Relaxed surfaces of GaAlAs2 (P-4m2)

Miller indices refer to the conventional cell with roughly a = 4.0 Å, c = 5.7 Å. A slab's termination, or an adsorbate's site, needn't be the most stable one. Unless it was free, the lattice is the bulk crystal's, which may come from another functional.

A (210) slab (14 Al, 28 As and 14 Ga atoms), relaxed in r2SCAN+rVV10:
56
Lattice="8.9468 0 0 0 11.3036 0 0 0 26.4655" pbc="T T F"
As 8.653 7.627 7.011
As 1.646 4.153 7.647
As 1.353 9.442 7.591
Ga 3.842 5.03 7.722
Al 5.526 3.29 8.331
Al 6.706 8.181 8.299
As 4.361 1.228 8.503
Ga 0.209 5.817 8.68
As 4.514 7.177 8.693
Ga 0.202 10.85 9.129
Al 2.681 2.802 9.463
As 7.267 4.376 9.601
Al 2.601 8.529 9.574
As 7.031 9.986 9.832
Ga 5.2 0.203 10.52
As 0.902 1.419 10.502
Ga 5.399 5.721 10.572
As 0.957 7.072 10.642
Al 8.032 2.853 11.37
As 3.587 4.225 11.377
As 3.535 9.928 11.387
Al 8.085 8.477 11.514
Ga 1.769 0.006 12.345
As 6.245 1.467 12.321
Ga 1.851 5.644 12.373
As 6.253 7.115 12.387
Al 4.504 2.908 13.239
As 0.007 4.247 13.175
Al 4.442 8.56 13.226
As 8.94 9.899 13.291
As 2.694 1.463 14.078
Ga 7.178 5.658 14.121
As 2.701 7.118 14.145
Ga 7.096 11.296 14.092
Al 0.862 2.825 14.952
As 5.411 4.276 15.078
Al 0.914 8.504 15.096
As 5.36 9.877 15.088
As 7.99 1.42 15.824
Ga 3.548 0.069 15.894
Ga 3.747 5.854 15.945
As 8.045 7.071 15.964
As 1.915 4.334 16.633
Al 6.346 2.877 16.891
As 1.68 10.028 16.865
Al 6.265 8.454 17.003
Ga 8.745 5.199 17.336
Ga 8.738 0.166 17.786
As 4.433 1.525 17.773
As 4.586 6.88 17.962
Al 3.421 8.942 18.135
Al 2.241 2.529 18.166
Ga 5.104 10.682 18.744
As 7.301 9.805 18.819
As 7.594 3.79 18.875
As 0.293 1.975 19.455

A (100) slab (6 Al, 12 As and 6 Ga atoms), relaxed in r2SCAN+rVV10 with the first 8 atoms held:
24
Lattice="4.0011 0 0 0 5.6518 0 0 0 35.9462" pbc="T T F"
Ga 0 0 14.972
As 2.001 1.416 14.972
Al 2.001 2.826 16.973
As 0 4.236 16.973
Ga 0 0 18.973
As 2.001 1.416 18.973
Al 2.001 2.826 20.974
As 0 4.236 20.974
As 2.001 1.556 6.746
Ga 0 0.394 7.443
Al 2.001 2.789 8.879
As 0 4.201 9
As 2.001 1.423 10.944
Ga 0 5.648 11
Al 2.001 2.815 12.959
As 0 4.225 12.985
As 2.001 1.407 22.965
Ga 0 5.643 22.984
Al 2.001 2.82 24.956
As 0 4.244 24.997
As 2.001 1.395 26.968
Ga 0 5.619 27.061
Al 2.001 3.231 28.543
As 0 4.405 29.21

A (112) slab (10 Al, 20 As and 10 Ga atoms), relaxed in r2SCAN+rVV10 with the first 16 atoms held:
40
Lattice="5.6584 0 0 0 7.9975 0 0 0 31.9383" pbc="T T F"
Al 2.829 1.988 12.97
As 1.415 3.985 12.968
Ga 2.829 5.986 12.97
As 1.415 7.988 12.972
As 4.244 1.983 14.968
Ga 0 3.985 14.969
As 4.244 5.986 14.971
Al 0 7.983 14.969
Ga 2.829 1.983 16.969
As 1.415 3.984 16.971
Al 2.829 5.982 16.969
As 1.415 7.979 16.967
As 4.244 1.982 18.97
Al 0 3.98 18.968
As 4.244 5.977 18.966
Ga 0 7.979 18.968
As 4.056 1.998 6.733
As 4.081 5.987 6.743
Al 5.237 0.001 7.422
Ga 5.248 3.983 7.42
Ga 2.849 1.99 8.891
Al 2.85 5.993 8.872
As 1.429 3.993 8.989
As 1.425 7.99 8.977
As 4.215 5.986 10.942
As 4.226 1.992 10.955
Al 5.649 3.993 10.988
Ga 5.647 7.985 10.988
Al 2.82 1.975 20.951
As 1.397 3.975 20.984
Ga 2.818 5.98 20.95
As 1.386 7.979 20.996
As 4.258 1.974 22.949
Ga 0.02 3.977 23.047
As 4.255 5.975 22.962
Al 0.021 7.972 23.066
Ga 2.418 1.985 24.519
Al 2.408 5.966 24.516
As 1.227 3.969 25.205
As 1.251 7.978 25.196
